Relaxed structures: amorphous Ge50As13Sn6S31

A learned potential made each cell by melting and quenching, and DFT then relaxed it at 0 K.

A cell of the glass, with its volume free (As12Ge48S30Sn6), relaxed in r2SCAN+rVV10:
96
Lattice="13.1897 0 0 0 13.1897 0 0 0 13.1897" pbc="T T T"
S 10.611 6.096 0.12
Ge 2.919 8.762 0.168
Sn 7.9 3.574 0.319
Sn 6.832 10.225 0.738
S 11.817 13.057 0.922
S 1.509 4.385 1.102
Ge 9.32 12.487 1.063
Ge 0.244 11.452 1.329
Ge 3.315 2.939 1.424
Ge 9.11 7.463 1.407
As 0.616 7.684 1.588
Ge 11.982 6.057 1.907
S 6.327 2.184 1.975
As 4.343 9.561 2.093
As 12.159 9.473 2.171
As 11.687 3.696 2.484
As 7.725 5.646 2.607
Ge 7.907 0.711 2.767
Ge 4.631 7.087 2.763
Ge 2.163 1.539 3.207
Ge 1.395 12.424 3.239
S 10.619 7.198 3.304
S 10.248 11.767 3.326
S 3.997 4.184 3.361
Ge 2.18 7.019 3.494
S 7.669 9.351 3.63
Ge 9.617 4.262 3.794
Ge 2.975 10.628 3.779
Ge 6.179 3.616 3.91
Ge 0.293 3.018 4.052
S 8.93 2.107 4.323
Ge 7.513 7.23 4.53
Ge 12.654 9.932 4.572
Ge 6.43 12.825 4.59
Ge 1.545 4.998 4.848
Ge 9.039 10.676 4.828
As 1.669 8.877 5.042
Ge 13.031 12.334 5.134
Ge 3.339 1.536 5.415
As 5.209 7.143 5.353
Ge 4.693 11.18 5.35
Ge 10.77 0.383 5.52
S 5.651 1.655 5.474
S 12.782 6.098 5.813
Ge 9.509 7.071 5.985
As 12.164 2.556 6.092
Ge 10.84 4.795 6.097
As 10.682 9.298 6.056
S 7.958 12.13 6.171
As 5.766 9.264 6.486
Ge 2.373 3.446 6.73
Ge 3.528 12.725 6.805
Ge 1.194 12.266 7.202
Ge 1.79 8.326 7.581
Ge 6.332 5.527 7.732
S 4.281 3.794 7.924
S 10.88 12.605 7.871
Ge 0.636 6.018 7.989
S 8.582 6.994 8.088
Ge 0.29 3.265 8.161
Ge 4.098 9.015 8.275
Ge 11.241 10.38 8.269
Ge 0.537 10.3 8.366
Ge 10.187 5.387 8.687
Ge 0.756 0.886 8.791
S 11.858 7.021 8.981
Ge 4.565 12.661 9
S 4.958 6.892 9.246
S 6.58 0.524 9.403
S 7.192 4.029 9.561
Sn 10.317 0.883 9.901
S 6.742 10.145 9.937
Ge 3.739 3.188 10.044
As 2.892 0.924 10.068
Ge 9.846 9.613 10.281
Ge 4.401 10.498 10.295
S 1.663 8.057 10.648
S 12.772 0.157 10.654
S 1.919 4.208 10.827
Ge 0.744 10.165 10.828
Ge 7.207 12.087 10.839
Ge 8.985 4.704 10.932
S 9.473 11.904 11.085
Ge 5.917 3.126 11.314
Ge 5.993 6.884 11.317
Ge 12.723 7.12 11.334
S 8.181 6.894 11.481
S 11.87 9.415 11.667
Sn 1.523 0.863 12.419
S 5.232 8.611 12.488
S 5.233 5.142 12.555
Sn 2.647 5.878 12.645
As 1.935 11.265 12.714
S 6.137 12.452 12.742
S 9.427 1.568 13
Sn 11.89 2.361 13.186

A cell of the glass, with its volume free (As14Ge51S31Sn6), relaxed in r2SCAN+rVV10:
102
Lattice="13.4157 0 0 0 13.4157 0 0 0 13.4157" pbc="T T T"
Ge 0.747 7.748 0.321
As 8.65 10.02 0.423
Ge 10.889 3.77 0.519
S 10.133 13.235 0.53
Ge 5.737 12.26 0.687
S 11.897 7.472 0.763
Ge 6.883 8.147 0.973
Ge 3.098 12.494 0.955
S 8.517 6.413 1.089
S 0.55 2.359 1.3
S 8.098 3.123 1.527
Ge 1.864 4.246 1.66
S 4.129 6.766 2.022
Ge 1.509 0.526 2.237
As 0.911 9.411 2.182
S 13.032 12.642 2.151
As 3.959 3.139 2.482
S 7.143 13.224 2.542
As 2.973 10.567 2.551
Sn 11.118 1.069 2.738
Ge 7.923 4.965 2.978
Sn 11.642 10.261 2.956
Ge 5.376 5.133 3.081
Sn 10.96 5.709 3.178
Ge 8.31 1.671 3.328
As 0.459 5.56 3.274
S 7.403 8.075 3.286
Ge 1.468 7.751 3.933
Ge 5.763 9.588 3.935
Ge 3.956 7.71 4.112
Ge 7.917 11.621 4.102
S 10.203 12.323 4.124
S 4.644 12.683 4.544
S 11.256 8.028 4.647
Ge 1.671 0.763 4.72
Ge 3.036 2.886 4.706
Ge 2.499 11.87 4.748
S 6.921 2.793 4.831
S 13.169 10.843 5.041
S 10.847 3.704 5.086
Ge 1.141 4.364 5.277
S 12.852 0.961 5.361
As 4.65 5.716 5.435
Ge 13.242 8.609 5.636
Ge 8.74 8.909 5.71
Ge 12.688 3.07 6.216
S 8.542 6.636 6.219
S 6.23 9.268 6.265
Ge 5.27 0.083 6.54
Sn 11.282 12.276 6.512
Ge 7.658 12.803 6.476
Sn 8.674 3.356 6.634
Ge 4.369 2.354 6.677
S 1.538 6.021 6.728
Ge 6.365 6.999 6.654
S 2.74 10.696 6.827
S 9.216 0.84 7.259
S 2.244 2.102 7.716
As 12.696 8.933 8.046
Ge 3.992 12.175 8.151
S 9.175 9.475 8.269
Ge 1.042 10.587 8.509
Ge 7.657 11.209 8.491
S 0.202 12.662 8.53
Ge 12.987 3.407 8.693
Ge 5.229 3.511 8.676
Ge 1.319 5.225 8.822
As 3.705 8.523 8.843
Ge 2.23 0.256 9.002
S 11.006 4.508 8.981
Ge 6.456 6.728 9.133
As 7.392 4.485 9.339
Ge 5.347 10.389 9.279
S 5.23 1.387 9.596
Ge 0.248 7.333 9.651
Ge 3.574 4.939 9.782
Ge 8.182 8.305 9.968
S 8.523 12.022 10.434
Ge 11.84 5.943 10.478
As 4.532 7.071 10.602
As 2.391 10.164 10.555
Ge 13.388 2.356 10.961
S 11.604 0.933 11.117
As 9.826 7.046 11.333
Ge 2.003 0.816 11.368
Ge 7.68 1.468 11.363
As 11.813 10.241 11.385
Ge 0.495 8.934 11.546
Ge 7.755 10.234 11.582
S 5.502 10.554 11.564
Ge 4.302 1.713 11.678
Ge 7.138 3.942 11.784
Ge 3.674 4.016 12.061
As 12.82 4.406 12.264
Ge 1.623 12.062 12.402
Ge 9.985 1.74 12.676
Ge 9.096 5.129 12.743
S 5.517 5.025 12.941
Ge 1.699 5.426 12.88
Ge 10.572 8.812 12.891
Sn 12.405 12.457 12.931
S 6.006 0.998 13.092

A cell of the glass, with its volume free (As12Ge49S31Sn6), relaxed in r2SCAN+rVV10:
98
Lattice="13.2222 0 0 0 13.2222 0 0 0 13.2222" pbc="T T T"
Ge 10.354 0.507 0.495
S 5.586 11.74 0.491
Ge 11.749 6.304 0.58
Ge 4.259 4.534 0.735
S 7.347 2.512 0.757
Ge 12.876 8.68 0.847
As 12.876 2.853 0.976
As 2.124 8.267 1.177
Ge 2.217 5.827 1.264
Ge 8.294 6.175 1.355
Ge 13.074 11.211 1.492
Ge 3.672 2.29 1.552
Sn 9.821 9.004 1.593
Ge 6.521 4.474 1.689
Ge 9.481 2.469 1.849
S 2.111 11.806 1.815
S 9.674 11.958 1.82
Ge 10.323 4.898 2.022
Sn 4.722 9.406 2.227
Ge 1.501 2.914 2.52
Sn 5.928 1.156 2.725
S 7.506 9.451 2.684
S 1.568 5.079 3.284
Ge 7.299 7.31 3.284
Ge 11.502 12.108 3.346
S 4.972 6.939 3.628
S 5.963 3.652 3.833
S 10.796 10.019 4.157
Ge 1.757 12.456 4.232
S 0.752 1.808 4.335
Ge 9.316 1.856 4.269
As 11.021 5.877 4.292
S 3.772 0.367 4.543
S 6.6 11.708 4.604
S 3.362 10.445 4.714
S 0.608 8.356 4.815
Ge 8.681 6.063 4.948
Ge 7.894 3.723 5.146
Ge 7.793 0.184 5.364
Sn 2.924 2.59 5.638
Sn 11.529 0.789 5.741
Ge 4.557 7.328 5.849
As 11.569 3.964 5.887
Ge 2.54 8.746 5.945
Ge 12.213 9.63 5.872
Ge 4.751 11.907 6.047
Sn 0.609 5.576 6.185
S 6.179 8.872 6.319
S 9.348 12.328 6.672
S 6.27 1.282 6.772
As 12.735 11.601 7.205
As 8.969 6.489 7.337
Ge 10.932 8.017 7.316
As 4.726 5.383 7.417
Ge 7.002 3.408 7.534
S 2.371 1.215 7.639
Ge 2.11 11.585 7.616
Ge 10.46 4.504 8.064
S 2.336 9.186 8.079
S 12.744 6.93 8.151
Ge 7.161 8.072 8.182
As 2.397 5.17 8.407
S 9.051 2.747 8.578
Ge 5.865 12.957 8.651
Ge 8.438 12.324 8.752
S 12.014 1.105 9.028
Ge 2.19 2.792 9.212
As 5.303 6.936 9.301
S 10.553 9.012 9.321
Ge 8.451 9.865 9.435
Ge 13.026 10.306 9.521
Ge 12.076 5.241 9.845
S 1.758 11.924 10.01
Ge 10.435 13.099 10.067
S 5.994 1.315 10.332
Ge 13.108 2.756 10.325
S 5.087 10.471 10.394
As 6.73 5.416 10.658
Ge 4.072 2.389 10.775
Ge 2.329 5.767 10.92
Ge 8.282 3.027 10.996
S 11.539 11.481 11.234
Ge 2.993 10.48 11.274
Ge 4.529 4.691 11.561
Ge 10.483 6.15 11.59
S 9.067 0.577 11.799
S 13.143 8.607 11.77
S 10.278 3.856 11.902
Ge 2.204 8.169 11.885
As 8.417 9.492 11.932
Ge 8.141 6.954 12.121
Ge 6.077 9.939 12.333
Ge 0.6 1.501 12.367
Ge 3.011 1.279 12.685
Ge 12.491 12.771 12.895
As 0.453 4.899 12.983
Ge 3.414 12.144 13.096
S 5.183 8.1 13.17

A cell of the glass, with its volume free (As14Ge51S31Sn6), relaxed in r2SCAN+rVV10:
102
Lattice="13.4583 0 0 0 13.4583 0 0 0 13.4583" pbc="T T T"
S 7.785 7.153 0.119
Ge 2.081 3.329 0.262
Ge 11.036 12.253 0.265
As 8.887 0.161 0.417
Ge 8.416 2.588 0.586
Ge 10.218 4.3 0.753
Sn 2.592 11.844 1.094
S 4.797 1.823 1.217
Ge 2.024 6.506 1.313
Ge 5.798 7.282 1.289
S 3.384 4.672 1.483
As 6.833 12.671 1.498
Ge 0.411 2.044 1.622
Ge 9.362 6.468 1.638
Ge 6.498 3.031 2.011
Ge 11.479 8.021 1.959
S 1.073 9.811 2.042
As 7.968 10.513 1.951
Ge 12.272 3.899 2.062
Ge 13.194 6.195 2.446
Ge 11.923 12.082 2.605
Ge 6.168 5.325 2.793
As 0.574 13.296 2.837
Ge 6.117 9.173 2.918
S 4.495 10.757 2.943
Ge 5.04 0.599 3.32
S 3.278 7.472 3.286
As 10.253 0.168 3.535
S 8.292 5.771 3.502
Ge 2.612 9.616 3.63
S 1.625 3.056 3.744
Ge 12.232 9.751 3.787
S 6.884 1.974 3.933
Ge 8.772 11.736 3.896
S 11.444 3.398 4.13
Ge 3.583 2.333 4.739
S 0.41 6.014 4.688
Ge 4.829 4.645 4.872
S 9.926 10.017 4.899
Ge 13.418 3.784 5.05
As 6.391 8.015 5.167
S 7.223 12.547 5.29
Ge 0.154 0 5.412
Ge 4.05 6.936 5.42
Ge 11.1 0.111 5.886
S 10.144 6.409 6.138
Sn 2.43 10.397 6.216
S 0.112 11.307 6.162
S 3.726 12.499 6.157
Ge 13.055 7.721 6.295
Ge 2.368 0.854 6.415
S 6.428 4.483 6.526
As 5.628 9.82 6.592
Ge 10.268 11.209 6.869
Ge 7.706 11.121 7.01
S 13.437 2.894 7.066
Ge 2.219 7.78 7.055
Ge 11.104 2.359 7.201
S 2.891 4.57 7.54
Sn 8.008 6.767 7.51
Ge 10.823 4.932 7.68
Ge 13.092 5.984 8.224
Ge 11.366 9.273 8.174
Ge 4.985 4.166 8.257
Ge 3.169 0.918 8.783
As 5.655 8.718 8.777
As 5.515 1.842 8.861
S 7.035 12.281 8.854
S 9.157 5.067 9.18
S 9.221 8.958 9.155
S 11.087 1.479 9.338
Ge 3.307 8.082 9.285
Ge 12.915 13.43 9.39
Ge 1.584 4.776 9.479
Ge 5.47 10.926 9.763
As 11.935 11.045 9.838
S 12.423 7.27 9.989
Ge 3.348 12.18 9.993
As 5.713 5.44 10.235
S 1.996 2.156 10.304
Ge 2.268 9.963 10.55
Sn 9.36 11.05 10.761
Ge 3.388 6.117 10.905
Ge 5.535 3.108 11.037
Sn 10.033 6.994 11.003
Sn 12.711 3.555 11.089
Ge 8.176 0.218 11.402
Ge 13.387 9.908 11.528
S 7.667 2.699 11.829
Ge 12.435 13.264 11.898
S 10.591 4.576 12.04
As 6.062 10.226 12.037
Ge 3.484 2.167 12.055
As 3.772 13.182 12.236
As 3.621 9.873 12.648
Ge 6.143 12.615 12.556
S 0.463 11.788 12.833
S 0.717 4.914 12.867
Ge 11.749 8.38 12.885
S 12.477 1.752 13.054
Ge 3.761 7.424 13.126
S 10.219 10.157 13.089

A cell of the glass, with its volume free (As12Ge49S31Sn6), relaxed in r2SCAN+rVV10:
98
Lattice="13.1198 0 0 0 13.1198 0 0 0 13.1198" pbc="T T T"
S 4.792 6.293 0.027
Ge 11.823 8.041 0.013
Ge 2.626 7.343 0.457
Ge 8 6.903 0.663
Ge 9.626 8.902 0.735
S 9.648 5.239 0.771
Ge 12.03 5.711 0.946
Ge 5.226 12.676 1.42
As 1.804 1.934 1.464
Ge 3.572 10.812 1.474
Ge 1.275 11.693 1.535
S 1.812 5.485 1.553
Ge 7.753 12.791 1.945
Ge 5.5 3.07 1.969
S 11.404 0.496 2.085
Sn 6.125 8.541 2.447
S 7.401 1.98 2.557
As 3.889 1.263 2.665
Ge 12.699 2.299 2.916
As 10.224 10.046 3.018
S 0.797 9.067 3.204
Ge 12.588 11.037 3.211
Ge 12.182 6.362 3.355
S 5.503 4.665 3.564
Ge 3.018 9.608 3.602
Ge 10.134 7.716 3.829
S 6.109 10.826 3.809
As 3.962 7.356 3.943
Ge 2.091 12.965 3.858
Ge 7.841 4.989 3.993
Ge 1.47 6.644 4.238
S 7.681 7.432 4.165
S 11.291 4.598 4.518
As 0.581 1.3 5.108
S 1.712 4.53 5.318
Ge 9.39 11.114 5.296
As 3.174 11.275 5.398
Ge 12.653 12.228 5.495
Sn 4.127 2.797 5.6
As 10.165 2.031 5.684
Ge 7.024 10.75 5.834
S 6.47 1.358 6.208
Ge 12.759 4.628 6.242
Ge 4.596 7.269 6.347
Ge 10.472 7.681 6.287
Ge 1.125 8.044 6.276
Ge 1.122 10.539 6.556
As 10.49 12.892 6.574
As 7.573 4.959 6.669
S 10.606 9.873 6.793
Ge 5.154 4.923 7.039
Ge 6.519 8.657 7.018
Ge 8.216 2.579 7.09
As 12.482 6.798 7.429
Ge 6.297 12.562 7.509
S 2.664 1.899 7.558
Ge 11.604 2.874 7.63
Ge 8.452 7.16 7.623
S 2.888 7.746 7.743
Sn 2.134 4.233 8.704
S 10.456 4.512 8.815
Ge 2.131 10.687 8.867
S 5.934 9.665 8.972
Ge 4.487 11.555 8.996
Ge 8.703 1.767 9.344
S 7.612 12.9 9.325
S 4.819 5.035 9.391
Sn 11.482 11.505 9.426
S 12.488 8.958 9.507
Ge 2.985 0.819 9.572
Ge 11.185 1.255 9.643
S 1.022 12.54 9.567
Ge 12.469 5.276 9.793
Ge 9.147 7.784 10.021
S 9.123 10.13 10.114
Ge 5.392 2.935 10.498
S 1.964 2.562 10.685
S 7.742 3.34 10.713
Ge 11.453 7.339 10.783
Sn 4.926 7.527 10.758
Ge 1.279 9.273 10.798
S 1.927 7.104 11.23
S 7.603 6.919 11.373
Ge 5.085 11.53 11.44
As 11.338 2.39 11.881
Ge 12.928 4.27 12.156
S 11.676 11.491 12.151
Ge 8.719 10.703 12.344
S 4.932 0.404 12.425
S 3.523 10.128 12.406
S 6.546 10.15 12.486
S 8.677 12.942 12.734
Ge 4.632 4.019 12.776
As 1.467 0.253 12.896
Ge 0.222 10.022 12.941
Ge 12.169 0.434 13.07
Sn 8.849 2.766 13.094
Ge 2.142 3.842 13.104

A cell of the glass, with its volume free (As14Ge51S31Sn6), relaxed in r2SCAN+rVV10:
102
Lattice="13.3436 0 0 0 13.3436 0 0 0 13.3436" pbc="T T T"
S 3.561 7.515 0.106
Ge 6.112 0.375 0.243
S 8.161 12.685 0.251
As 10.412 4.278 0.406
As 7.983 4.604 0.405
Ge 3.31 5.289 0.433
S 4.351 11.969 0.365
S 9.201 8.981 0.943
S 1.005 9.968 1.023
Ge 5.673 10.3 1.175
Ge 2.387 2.11 1.288
Ge 1.966 12.096 1.391
S 1.539 4.439 1.57
As 5.296 4.529 1.557
As 11.544 12.222 2.01
Ge 10.66 1.148 2.064
S 12.54 2.522 2.117
Sn 10.96 7.396 2.189
Ge 4.138 8.44 2.161
Ge 6.478 1.347 2.507
Ge 4.326 2.567 2.763
Ge 7.59 10.995 2.789
Ge 1.814 9.073 2.968
Ge 5.144 6.39 3.147
Sn 7.826 3.693 3.154
Ge 0.947 1.488 3.26
S 0.415 7.361 3.497
S 7.282 7.04 3.609
Ge 9.912 11.405 3.68
Ge 1.556 5.347 3.862
Ge 13.112 12.744 3.871
S 10.954 9.339 3.959
S 6.76 12.881 3.998
As 9.652 1.927 4.125
S 10.78 5.405 4.428
Ge 7.186 9.156 4.616
Ge 1.378 10.99 4.554
S 3.365 12.076 4.602
Ge 3.606 3.286 5.02
Ge 0.954 3.101 5.146
As 3.788 5.751 5.064
Ge 11.565 3.261 5.162
S 4.958 9.03 5.189
Ge 8.82 13.245 5.441
S 11.963 0.108 5.75
S 7.882 4.45 6.202
Ge 9.562 6.094 6.23
S 5.095 2.176 6.317
Ge 4.258 10.876 6.311
Sn 11.72 8.495 6.382
Ge 7.988 8.006 6.709
As 0.525 10.307 6.769
S 0.971 6.504 7.088
Sn 5.769 6.38 7.154
S 5.986 11.891 7.308
Ge 8.315 2.441 7.398
S 10.342 10.457 7.358
Ge 12.044 11.895 7.415
As 2.175 0.135 7.537
Ge 10.738 3.061 7.536
Ge 1.011 2.301 7.55
Ge 3.055 7.301 7.804
Ge 2.681 9.815 7.912
Ge 3.939 1.77 8.224
Ge 10.814 5.372 8.203
S 2.633 3.597 8.492
Ge 13.081 6.213 8.942
Ge 12.439 2.19 9.043
S 5.716 4.668 9.124
Ge 7.947 9.173 9.077
S 5.842 8.167 9.288
Ge 5.332 12.123 9.5
Ge 11.764 13.247 9.511
Ge 7.755 3.568 9.66
As 5.672 1.185 9.829
S 12.7 8.265 9.811
Ge 1.765 12.68 9.832
S 9.569 0.138 9.974
As 9.152 5.558 10
S 2.988 6.969 10.104
As 3.316 10.813 10.081
Ge 7.174 10.957 10.646
Ge 5.35 6.341 10.813
S 9.431 8.54 10.791
Ge 1.177 5.171 10.853
As 13.05 11.782 10.938
Ge 12.842 3.401 11.168
S 2.227 0.91 11.359
Ge 10.965 4.982 11.482
Sn 1.667 8.727 11.715
Ge 9.173 11.933 11.658
S 3.125 4.262 11.823
Ge 11.757 7.356 11.814
Ge 5.044 2.109 12.113
As 7.442 2.897 12.071
S 6.3 9.539 12.373
S 0.49 6.553 12.589
Ge 8.017 7.749 12.587
Sn 11.046 10.088 12.708
Ge 0.746 13.232 12.762
As 10.192 1.854 13.118
Ge 12.652 1.874 13.116
